Relaxed structures: YCuOS

In YCuOS at 5 GPa, every Y atom was replaced by Sc, La or Lu. Each began in the structure of YCuOS, and the atoms and the lattice relaxed at 5 GPa within its symmetry.

YCuOS (P4/nmm), at 5 GPa, relaxed in r2SCAN (our DFT code):
{"group": "P4/nmm", "origin": 2, "cell": {"a": 3.766, "c": 8.155}, "sites": [["Cu", "2a", 0.25, 0.75, 0], ["O", "2b", 0.25, 0.75, 0.5], ["S", "2c", 0.25, 0.25, 0.1756], ["Y", "2c", 0.25, 0.25, 0.6399]]}

YCuOS (P4/nmm), at 5 GPa, relaxed in WC (GPAW):
{"group": "P4/nmm", "origin": 2, "cell": {"a": 3.739, "c": 8.032}, "sites": [["Cu", "2a", 0.25, 0.75, 0], ["O", "2b", 0.25, 0.75, 0.5], ["S", "2c", 0.25, 0.25, 0.1787], ["Y", "2c", 0.25, 0.25, 0.6413]]}

YCuOS (P4/nmm), at 5 GPa, relaxed in r2SCAN+SOC (our DFT code):
{"group": "P4/nmm", "origin": 2, "cell": {"a": 3.766, "c": 8.155}, "sites": [["Cu", "2a", 0.25, 0.75, 0], ["O", "2b", 0.25, 0.75, 0.5], ["S", "2c", 0.25, 0.25, 0.1756], ["Y", "2c", 0.25, 0.25, 0.6399]]}

ScCuOS (P4/nmm), at 5 GPa, relaxed in r2SCAN (our DFT code):
{"group": "P4/nmm", "origin": 2, "cell": {"a": 3.585, "c": 8.1}, "sites": [["Cu", "2a", 0.25, 0.75, 0], ["O", "2b", 0.25, 0.75, 0.5], ["S", "2c", 0.25, 0.25, 0.1895], ["Sc", "2c", 0.25, 0.25, 0.6269]]}

ScCuOS (P4/nmm), at 5 GPa, relaxed in PBEsol (our DFT code):
{"group": "P4/nmm", "origin": 2, "cell": {"a": 3.564, "c": 7.959}, "sites": [["Cu", "2a", 0.25, 0.75, 0], ["O", "2b", 0.25, 0.75, 0.5], ["S", "2c", 0.25, 0.25, 0.1906], ["Sc", "2c", 0.25, 0.25, 0.6294]]}

ScCuOS (P4/nmm), at 5 GPa, relaxed in WC (GPAW):
{"group": "P4/nmm", "origin": 2, "cell": {"a": 3.569, "c": 7.994}, "sites": [["Cu", "2a", 0.25, 0.75, 0], ["O", "2b", 0.25, 0.75, 0.5], ["S", "2c", 0.25, 0.25, 0.1921], ["Sc", "2c", 0.25, 0.25, 0.6288]]}

ScCuOS (P4/nmm), at 5 GPa, relaxed in r2SCAN+SOC (our DFT code):
{"group": "P4/nmm", "origin": 2, "cell": {"a": 3.585, "c": 8.099}, "sites": [["Cu", "2a", 0.25, 0.75, 0], ["O", "2b", 0.25, 0.75, 0.5], ["S", "2c", 0.25, 0.25, 0.1895], ["Sc", "2c", 0.25, 0.25, 0.6269]]}

LaCuOS (P4/nmm), at 5 GPa, relaxed in r2SCAN (our DFT code):
{"group": "P4/nmm", "origin": 2, "cell": {"a": 3.93, "c": 8.323}, "sites": [["Cu", "2a", 0.25, 0.75, 0], ["La", "2c", 0.25, 0.25, 0.6522], ["O", "2b", 0.25, 0.75, 0.5], ["S", "2c", 0.25, 0.25, 0.1601]]}

LaCuOS (P4/nmm), at 5 GPa, relaxed in PBEsol (our DFT code):
{"group": "P4/nmm", "origin": 2, "cell": {"a": 3.89, "c": 8.183}, "sites": [["Cu", "2a", 0.25, 0.75, 0], ["La", "2c", 0.25, 0.25, 0.6544], ["O", "2b", 0.25, 0.75, 0.5], ["S", "2c", 0.25, 0.25, 0.1617]]}

LaCuOS (P4/nmm), at 5 GPa, relaxed in r2SCAN+SOC (our DFT code):
{"group": "P4/nmm", "origin": 2, "cell": {"a": 3.93, "c": 8.322}, "sites": [["Cu", "2a", 0.25, 0.75, 0], ["La", "2c", 0.25, 0.25, 0.6522], ["O", "2b", 0.25, 0.75, 0.5], ["S", "2c", 0.25, 0.25, 0.1601]]}

LuCuOS (P4/nmm), at 5 GPa, relaxed in r2SCAN (our DFT code):
{"group": "P4/nmm", "origin": 2, "cell": {"a": 3.702, "c": 8.126}, "sites": [["Cu", "2a", 0.25, 0.75, 0], ["Lu", "2c", 0.25, 0.25, 0.6374], ["O", "2b", 0.25, 0.75, 0.5], ["S", "2c", 0.25, 0.25, 0.1809]]}

LuCuOS (P4/nmm), at 5 GPa, relaxed in PBEsol (our DFT code):
{"group": "P4/nmm", "origin": 2, "cell": {"a": 3.682, "c": 7.978}, "sites": [["Cu", "2a", 0.25, 0.75, 0], ["Lu", "2c", 0.25, 0.25, 0.6402], ["O", "2b", 0.25, 0.75, 0.5], ["S", "2c", 0.25, 0.25, 0.1818]]}

LuCuOS (P4/nmm), at 5 GPa, relaxed in WC (GPAW):
{"group": "P4/nmm", "origin": 2, "cell": {"a": 3.693, "c": 8.009}, "sites": [["Cu", "2a", 0.25, 0.75, 0], ["Lu", "2c", 0.25, 0.25, 0.64], ["O", "2b", 0.25, 0.75, 0.5], ["S", "2c", 0.25, 0.25, 0.1829]]}

LuCuOS (P4/nmm), at 5 GPa, relaxed in r2SCAN+SOC (our DFT code):
{"group": "P4/nmm", "origin": 2, "cell": {"a": 3.7, "c": 8.125}, "sites": [["Cu", "2a", 0.25, 0.75, 0], ["Lu", "2c", 0.25, 0.25, 0.6373], ["O", "2b", 0.25, 0.75, 0.5], ["S", "2c", 0.25, 0.25, 0.181]]}
